Relaxed structures: P63/mmc NiAs(10-11) on R32 Ni3S2(10-11)

3 cells of NiAs(10-11) on 4 of Ni3S2(10-11), with [1-10-1] along [1-10-1]; the film is strained by +5.0% and −3.0% in the plane and −0.7% along its normal. The learned potential PET-MAD placed the film on the substrate, for up to three pairs of terminations. DFT then relaxed up to 6 Å on each side of the interface, with the rest of the substrate held and the rest of the film rigid, and the same atoms of each slab alone.

The interface (30 As, 66 Ni and 24 S atoms), relaxed in r2SCAN+rVV10:
120
Lattice="8.0427 0 0 0.078 8.0423 0 0 0 38.4" pbc="T T F"
S 1.015 1.051 7.516
S 5.037 1.051 7.516
S 1.054 5.072 7.516
S 5.076 5.072 7.516
Ni 3.016 0.219 7.649
Ni 7.037 0.219 7.649
Ni 3.055 4.24 7.649
Ni 7.076 4.24 7.649
Ni 1.098 3.072 8.509
Ni 5.119 3.072 8.509
Ni 1.137 7.093 8.509
Ni 5.158 7.093 8.509
S 3.122 3.098 9.54
S 7.143 3.098 9.54
S 3.161 7.119 9.54
S 7.182 7.119 9.54
Ni 0.121 1.109 9.606
Ni 4.143 1.109 9.606
Ni 0.16 5.13 9.606
Ni 4.182 5.13 9.606
Ni 3.055 0.044 11.538
Ni 7.076 0.044 11.538
Ni 3.094 4.065 11.538
Ni 7.115 4.065 11.538
S 1.067 1.042 11.584
S 5.088 1.042 11.584
S 1.106 5.063 11.584
S 5.127 5.063 11.584
Ni 1.094 3.034 12.563
Ni 5.116 3.034 12.563
Ni 1.133 7.055 12.563
Ni 5.155 7.055 12.563
S 3.139 7.074 13.538
S 7.148 7.07 13.543
Ni 0.028 1.055 13.57
Ni 4.081 1.062 13.586
S 3.095 3.052 13.556
S 7.104 3.057 13.553
Ni 0.071 5.064 13.586
Ni 4.1 5.066 13.598
Ni 2.994 0.031 15.507
Ni 6.984 0.015 15.529
S 0.969 1.018 15.563
Ni 3.021 4.017 15.575
Ni 7.039 4.004 15.567
S 1.035 5.002 15.579
S 5.033 4.998 15.633
S 4.994 1.014 15.651
Ni 1.067 7.048 16.524
Ni 5.077 6.989 16.636
Ni 1.025 2.972 16.681
Ni 5.052 3.004 16.667
S 7.097 7.029 17.459
S 3.028 7.081 17.453
S 3.035 3.028 17.587
S 7.07 3.014 17.587
Ni 0.052 5.114 17.557
Ni 7.968 0.945 17.695
Ni 3.888 0.997 17.709
Ni 3.818 5.053 17.747
Ni 1.838 1.896 19.023
Ni 4.398 6.974 19.217
Ni 6.852 4.237 19.373
As 0.24 0.351 20.004
As 2.901 5.387 20.047
As 5.429 2.774 20.293
Ni 0.521 5.824 20.254
As 3.414 0.743 20.36
Ni 5.811 0.477 20.457
As 0.758 3.44 20.457
As 6.196 6.17 20.486
Ni 3.114 3.077 20.715
Ni 2.057 7.277 21.487
Ni 7.305 1.984 21.637
Ni 4.694 4.667 21.629
As 0.536 5.867 22.699
As 5.837 0.508 22.817
Ni 3.382 0.8 22.888
Ni 0.833 3.406 22.908
Ni 6.148 6.136 22.921
As 0.987 0.967 23.032
As 3.256 3.258 22.96
As 6.406 3.685 23.104
As 3.7 6.4 23.062
Ni 7.651 7.568 24.232
Ni 4.912 2.188 24.297
Ni 2.19 4.958 24.262
As 3.403 0.747 25.363
As 0.749 3.428 25.363
As 6.136 6.108 25.363
Ni 0.983 1.003 25.553
Ni 6.371 3.683 25.553
Ni 3.716 6.364 25.553
As 6.602 1.259 25.742
As 3.947 3.94 25.742
As 1.292 6.621 25.742
Ni 2.451 2.453 26.812
Ni 7.839 5.133 26.812
Ni 5.184 7.814 26.812
As 0.978 1.003 28.055
As 6.366 3.684 28.055
As 3.711 6.365 28.055
Ni 6.562 1.222 28.158
Ni 3.907 3.902 28.158
Ni 1.252 6.583 28.158
As 4.131 1.465 28.275
As 1.476 4.146 28.275
As 6.864 6.826 28.275
Ni 2.645 0.002 29.494
Ni 8.032 2.682 29.494
Ni 5.378 5.363 29.494
As 6.5 1.156 30.612
Ni 4.21 1.543 30.555
As 3.845 3.837 30.612
Ni 1.556 4.224 30.555
As 1.19 6.518 30.612
Ni 6.943 6.905 30.555
As 1.856 1.873 30.942
As 7.244 4.554 30.942
As 4.589 7.235 30.942

The strained slab of P63/mmc NiAs(10-11) alone (30 As and 30 Ni atoms), relaxed in r2SCAN+rVV10:
60
Lattice="8.0427 0 0 0.078 8.0423 0 0 0 25.6" pbc="T T F"
Ni 1.529 1.575 7.07
Ni 6.916 4.256 7.071
Ni 4.263 6.935 7.07
As 0.012 0.072 7.591
As 5.399 2.752 7.59
As 2.745 5.434 7.591
As 3.409 0.781 8.015
As 0.754 3.462 8.016
As 6.143 6.144 8.018
Ni 5.769 0.464 8.077
Ni 3.114 3.144 8.076
Ni 0.46 5.825 8.076
Ni 7.278 1.956 9.184
Ni 4.623 4.638 9.182
Ni 1.967 7.319 9.185
As 5.821 0.514 10.409
As 3.166 3.195 10.409
As 0.51 5.875 10.409
Ni 3.372 0.744 10.484
Ni 0.716 3.425 10.485
Ni 6.104 6.105 10.486
As 0.925 0.976 10.632
As 6.312 3.656 10.631
As 3.658 6.337 10.631
Ni 4.833 2.192 11.836
Ni 2.179 4.873 11.836
Ni 7.567 7.554 11.836
As 3.338 0.71 12.933
As 0.683 3.39 12.933
As 6.071 6.071 12.933
Ni 0.918 0.965 13.123
Ni 6.305 3.646 13.123
Ni 3.651 6.327 13.123
As 6.536 1.222 13.312
As 3.881 3.903 13.312
As 1.226 6.583 13.312
Ni 2.385 2.416 14.382
Ni 7.773 5.096 14.382
Ni 5.118 7.777 14.382
As 0.912 0.966 15.626
As 6.3 3.647 15.626
As 3.645 6.328 15.626
Ni 6.496 1.185 15.728
Ni 3.841 3.865 15.728
Ni 1.186 6.546 15.728
As 4.065 1.428 15.845
As 1.41 4.108 15.845
As 6.798 6.789 15.845
Ni 7.967 2.645 17.064
Ni 5.312 5.326 17.064
Ni 2.657 8.007 17.064
Ni 4.145 1.506 18.125
Ni 1.49 4.187 18.125
Ni 6.878 6.868 18.125
As 6.434 1.119 18.182
As 3.779 3.8 18.182
As 1.124 6.48 18.182
As 1.79 1.836 18.513
As 7.178 4.517 18.513
As 4.523 7.198 18.513

The interface (30 As, 66 Ni and 24 S atoms), relaxed in r2SCAN+rVV10:
120
Lattice="8.0427 0 0 0.078 8.0423 0 0 0 38.4" pbc="T T F"
S 1.015 1.051 7.332
S 5.037 1.051 7.332
S 1.054 5.072 7.332
S 5.076 5.072 7.332
Ni 3.016 0.219 7.465
Ni 7.037 0.219 7.465
Ni 3.055 4.24 7.465
Ni 7.076 4.24 7.465
Ni 1.098 3.072 8.324
Ni 5.119 3.072 8.324
Ni 1.137 7.093 8.324
Ni 5.158 7.093 8.324
Ni 0.121 1.109 9.422
Ni 4.143 1.109 9.422
S 3.122 3.098 9.355
S 7.143 3.098 9.355
Ni 0.16 5.13 9.422
Ni 4.182 5.13 9.422
S 3.161 7.119 9.355
S 7.182 7.119 9.355
Ni 3.055 0.044 11.354
Ni 7.076 0.044 11.354
S 1.067 1.042 11.399
S 5.088 1.042 11.399
Ni 3.094 4.065 11.354
Ni 7.115 4.065 11.354
S 1.106 5.063 11.399
S 5.127 5.063 11.399
Ni 1.094 3.034 12.379
Ni 5.116 3.034 12.379
Ni 1.133 7.055 12.379
Ni 5.155 7.055 12.379
S 3.093 3.036 13.345
S 7.119 3.048 13.347
Ni 0.045 1.049 13.42
Ni 4.051 1.04 13.404
Ni 0.099 5.085 13.389
Ni 4.1 5.076 13.394
S 3.122 7.079 13.378
S 7.154 7.083 13.362
Ni 3.015 4.007 15.329
Ni 7.061 4.071 15.329
Ni 7.009 0.01 15.383
S 4.994 0.982 15.418
S 1.031 5.046 15.388
S 5.051 5.018 15.387
Ni 3.03 8.018 15.391
S 0.935 0.99 15.504
Ni 0.991 3.043 16.414
Ni 5.09 2.993 16.396
Ni 5.101 6.989 16.42
Ni 1.045 6.965 16.566
S 3.016 3.006 17.27
S 7.068 3.344 17.358
S 3.131 7 17.411
S 7.072 7.106 17.382
Ni 3.916 1.022 17.46
Ni 3.989 4.946 17.451
Ni 7.691 1.157 17.572
Ni 7.89 5.354 18.555
As 6.861 1.558 19.729
As 4.28 4.371 19.693
As 3.475 1.055 19.808
As 1.298 6.803 19.804
Ni 3.793 6.752 19.893
Ni 1.15 1.251 19.971
As 0.953 3.65 19.972
As 6.175 6.342 20.099
Ni 6.654 3.99 20.2
Ni 4.928 2.439 20.977
Ni 2.471 5.065 21.157
Ni 7.662 7.874 21.221
As 1.118 1.273 22.304
As 3.898 6.629 22.263
Ni 3.551 1.003 22.447
Ni 0.769 3.725 22.412
As 6.378 3.79 22.436
Ni 6.338 6.225 22.502
As 5.922 0.717 22.649
As 3.266 3.381 22.633
As 0.695 6.114 22.563
Ni 7.458 2.17 23.811
Ni 4.731 4.895 23.802
Ni 2.139 7.559 23.764
As 3.535 0.987 24.898
As 0.88 3.668 24.898
As 6.268 6.349 24.898
Ni 5.957 0.729 25.088
Ni 3.302 3.41 25.088
Ni 0.647 6.09 25.088
As 0.337 0.475 25.277
As 5.724 3.156 25.277
As 3.069 5.836 25.277
Ni 1.84 1.961 26.401
Ni 7.228 4.641 26.401
Ni 4.573 7.322 26.401
As 5.991 0.767 27.534
As 3.336 3.448 27.534
As 0.681 6.129 27.534
Ni 0.379 0.515 27.727
Ni 5.767 3.196 27.727
Ni 3.112 5.877 27.727
As 2.818 0.276 27.809
As 0.163 2.957 27.809
As 5.551 5.638 27.809
Ni 4.275 1.73 28.989
Ni 1.62 4.41 28.989
Ni 7.008 7.091 28.989
Ni 2.785 0.232 30.138
Ni 0.13 2.913 30.138
Ni 5.518 5.594 30.138
As 0.408 0.538 30.173
As 5.796 3.219 30.173
As 3.141 5.899 30.173
As 2.415 2.527 30.58
As 7.802 5.207 30.58
As 5.147 7.888 30.58
Ni 6.58 1.339 31.138
Ni 3.925 4.019 31.138
Ni 1.27 6.7 31.138

The strained slab of P63/mmc NiAs(10-11) alone (30 As and 30 Ni atoms), relaxed in r2SCAN+rVV10:
60
Lattice="8.0427 0 0 0.078 8.0423 0 0 0 25.6" pbc="T T F"
As 6.886 1.661 7.039
As 4.23 4.343 7.039
As 1.577 7.025 7.038
As 3.503 0.967 7.372
As 0.847 3.648 7.373
As 6.236 6.329 7.372
Ni 1.201 1.344 7.498
Ni 6.588 4.024 7.496
Ni 3.935 6.704 7.498
Ni 5.016 2.463 8.476
Ni 2.359 5.144 8.475
Ni 7.748 7.824 8.475
Ni 3.54 1.004 9.832
As 1.089 1.23 9.767
Ni 0.887 3.683 9.832
As 6.478 3.912 9.765
Ni 6.272 6.366 9.832
As 3.822 6.592 9.767
As 5.992 0.776 9.934
As 3.337 3.457 9.934
As 0.681 6.136 9.935
Ni 7.452 2.222 11.201
Ni 4.798 4.902 11.201
Ni 2.143 7.583 11.201
As 3.559 1.019 12.283
As 0.904 3.7 12.283
As 6.292 6.381 12.283
Ni 5.981 0.761 12.473
Ni 3.326 3.442 12.473
Ni 0.672 6.123 12.473
As 0.361 0.507 12.662
As 5.748 3.188 12.662
As 3.094 5.869 12.662
Ni 1.864 1.993 13.786
Ni 7.252 4.674 13.786
Ni 4.597 7.354 13.786
As 6.015 0.799 14.919
As 3.36 3.48 14.919
As 0.705 6.161 14.919
Ni 0.403 0.548 15.112
Ni 5.791 3.228 15.112
Ni 3.136 5.909 15.112
As 2.842 0.308 15.194
As 0.187 2.989 15.194
As 5.575 5.67 15.194
Ni 4.299 1.762 16.374
Ni 1.644 4.443 16.374
Ni 7.032 7.123 16.374
Ni 2.809 0.265 17.523
Ni 0.154 2.945 17.523
Ni 5.542 5.626 17.523
As 0.432 0.57 17.558
As 5.82 3.251 17.558
As 3.165 5.932 17.558
As 2.439 2.559 17.965
As 7.826 5.24 17.965
As 5.171 7.92 17.965
Ni 6.604 1.371 18.523
Ni 3.949 4.051 18.523
Ni 1.294 6.732 18.523
